Relaxed structures from a DFT study of gaseous Fe(C4H6); name: (butadiene)iron

They can include metastable forms and fragments. An ion may have rearranged or come apart. Learned potentials proposed many of the starting structures.

The neutral form of Fe(C4H6) (4 C, 1 Fe and 6 H atoms, quintet), relaxed in ωB97X-D3(BJ):
11
pbc="F F F"
Fe -1.444 0.548 0.264
C -0.817 -1.307 -0.332
C 0.318 -0.863 0.456
C 0.81 0.433 0.459
C 0.257 1.521 -0.325
H -1.178 -2.311 -0.145
H -0.814 -1.061 -1.398
H 0.642 -1.503 1.272
H 1.476 0.694 1.277
H 0.653 2.511 -0.134
H 0.098 1.34 -1.393

The cation of Fe(C4H6) (4 C, 1 Fe and 6 H atoms, charge +1, quartet), relaxed in ωB97X-D3(BJ):
11
pbc="F F F"
Fe -1.4 0.535 0.424
C -0.696 -1.371 -0.391
C 0.258 -0.884 0.46
C 0.782 0.483 0.463
C 0.399 1.487 -0.383
H -1.093 -2.368 -0.249
H -0.899 -0.914 -1.365
H 0.539 -1.492 1.314
H 1.396 0.743 1.32
H 0.77 2.493 -0.236
H -0.056 1.288 -1.358

The anion of Fe(C4H6) (4 C, 1 Fe and 6 H atoms, charge -1, quartet), relaxed in ωB97X-D3(BJ):
11
pbc="F F F"
Fe -1.605 0.602 0.133
C -0.845 -1.293 -0.315
C 0.327 -0.856 0.467
C 0.809 0.425 0.473
C 0.216 1.532 -0.303
H -1.187 -2.303 -0.091
H -0.763 -1.153 -1.399
H 0.704 -1.526 1.242
H 1.531 0.675 1.251
H 0.624 2.516 -0.07
H 0.189 1.381 -1.388
